Relaxed point defects in PbTi2O6 (Pbcn)

Each is one defect in a periodic cell, named by the atoms that it adds and removes. Nearby atoms may have rearranged, and its site needn't be the most stable one. Unless it was free, the lattice is the bulk crystal's, which may come from another functional.

One O vacancy (O95Pb16Ti32), relaxed in HSE06:
143
Lattice="0 11.3083 0 0 -5.6542 -10.0847 -14.0378 0 0" pbc="T T T"
O -1.439 -3.337 -9.909
O -5.67 -0.504 -9.899
O -1.366 2.306 -9.876
O -5.676 5.147 -9.897
O -5.871 -3.484 -9.617
O -10.418 -0.665 -9.601
O -1.167 -0.675 -9.635
O -10.613 2.096 -9.586
O -5.836 2.191 -9.588
O -10.428 4.944 -9.562
O -1.168 5.024 -9.566
O -10.748 -3.539 -9.466
Ti -2.424 -1.908 -8.956
Ti -4.604 -4.699 -8.93
Ti -4.585 0.95 -8.92
Ti -2.364 3.834 -8.937
Ti -11.515 -1.799 -8.819
Pb -7.01 -1.716 -8.831
Pb -0.014 1.065 -8.836
Pb -6.998 3.952 -8.797
Ti -9.444 -4.716 -8.703
Pb -13.821 -4.245 -8.653
Ti -9.397 0.991 -8.723
Ti -11.647 3.759 -8.725
O -3.421 -3.533 -8.096
O -3.624 -0.723 -8.096
O -3.413 2.094 -8.074
O -3.64 4.948 -8.091
O -8.211 -3.497 -8.032
O -12.902 -0.816 -8.031
O -8.17 2.161 -8.017
O -12.841 4.883 -8.003
O -8.431 -0.564 -7.787
O -12.654 2.227 -7.785
O -8.408 5.133 -7.763
O -1.338 -2.339 -7.369
O -5.672 0.502 -7.382
O -1.368 3.335 -7.368
O -5.68 6.167 -7.379
O -10.751 -2.212 -7.071
O -5.869 -2.172 -7.099
O -10.44 0.675 -7.059
O -1.164 0.65 -7.102
O -5.863 3.492 -7.073
O -10.609 3.494 -7.037
O -1.265 6.249 -7.001
O -10.453 6.362 -7.025
Ti -4.594 -0.965 -6.409
Ti -2.425 1.878 -6.419
Ti -4.595 4.718 -6.411
Ti -2.389 7.486 -6.425
Pb -0.027 -1.086 -6.271
Pb -6.996 1.694 -6.296
Pb -0.017 4.553 -6.313
Pb -7.017 7.381 -6.313
Ti -9.444 -0.944 -6.195
Ti -11.631 1.858 -6.208
Ti -9.443 4.661 -6.196
Ti -11.444 7.546 -5.985
O -3.62 0.713 -5.577
O -3.402 3.549 -5.578
O -12.882 6.391 -5.583
O -3.661 6.37 -5.558
O -8.218 -2.165 -5.516
O -3.416 -2.087 -5.545
O -12.886 0.66 -5.499
O -8.183 3.475 -5.509
O -12.656 -2.323 -5.267
O -8.41 0.497 -5.274
O -12.665 3.353 -5.261
O -8.38 6.181 -5.248
O -5.673 -0.511 -4.863
O -1.371 2.313 -4.854
O -5.667 5.147 -4.844
O -1.371 7.973 -4.836
O -1.175 -0.652 -4.563
O -5.845 2.153 -4.585
O -1.143 4.977 -4.552
O -5.872 7.836 -4.577
O -10.445 -0.726 -4.535
O -10.634 2.101 -4.521
O -10.422 4.938 -4.531
O -10.571 7.765 -4.462
Ti -2.422 -1.886 -3.872
Ti -4.574 0.943 -3.871
Ti -2.427 3.782 -3.886
Ti -4.611 6.623 -3.894
Pb -7.01 -1.709 -3.789
Pb -0.028 1.125 -3.778
Pb -6.969 3.887 -3.811
Pb -0.002 6.763 -3.812
Ti -9.44 0.949 -3.666
Ti -11.622 3.777 -3.697
Ti -11.671 -1.827 -3.63
Ti -9.311 6.548 -3.626
O -3.415 2.132 -3.072
O -3.623 4.953 -3.056
O -12.91 -0.671 -2.993
O -3.624 -0.701 -3.05
O -8.171 2.149 -3.002
O -12.861 5.002 -3.011
O -8.157 7.807 -2.969
O -3.401 7.782 -3.047
O -12.645 7.938 -2.751
O -8.39 -0.539 -2.729
O -12.676 2.311 -2.735
O -8.349 5.102 -2.744
O -5.662 0.523 -2.331
O -1.37 3.352 -2.326
O -5.662 6.194 -2.325
O -1.357 9.026 -2.306
O -1.177 0.669 -2.058
O -5.866 3.495 -2.051
O -1.151 6.339 -2.06
O -5.852 9.151 -2.053
O -10.407 0.713 -2.015
O -10.608 3.563 -2.019
O -10.39 6.363 -1.998
O -10.643 9.205 -1.994
Ti -4.622 4.725 -1.373
Ti -2.402 7.546 -1.357
Ti -4.602 10.363 -1.353
Pb -7.015 1.717 -1.26
Ti -2.399 1.891 -1.324
Pb -0.003 4.562 -1.289
Ti -11.677 1.831 -1.167
Ti -9.406 4.693 -1.21
Pb -6.979 7.403 -1.222
Ti -11.619 7.527 -1.171
Pb -0.03 10.249 -1.198
Ti -9.433 10.359 -1.138
O -12.832 0.634 -0.564
O -3.639 0.715 -0.526
O -8.2 3.488 -0.463
O -3.445 3.565 -0.533
O -12.86 6.302 -0.465
O -3.618 6.384 -0.531
O -3.396 9.212 -0.531
O -8.174 9.166 -0.443
O -8.423 0.557 -0.203
O -12.667 3.357 -0.215
O -8.363 6.184 -0.202
O -12.673 8.989 -0.221
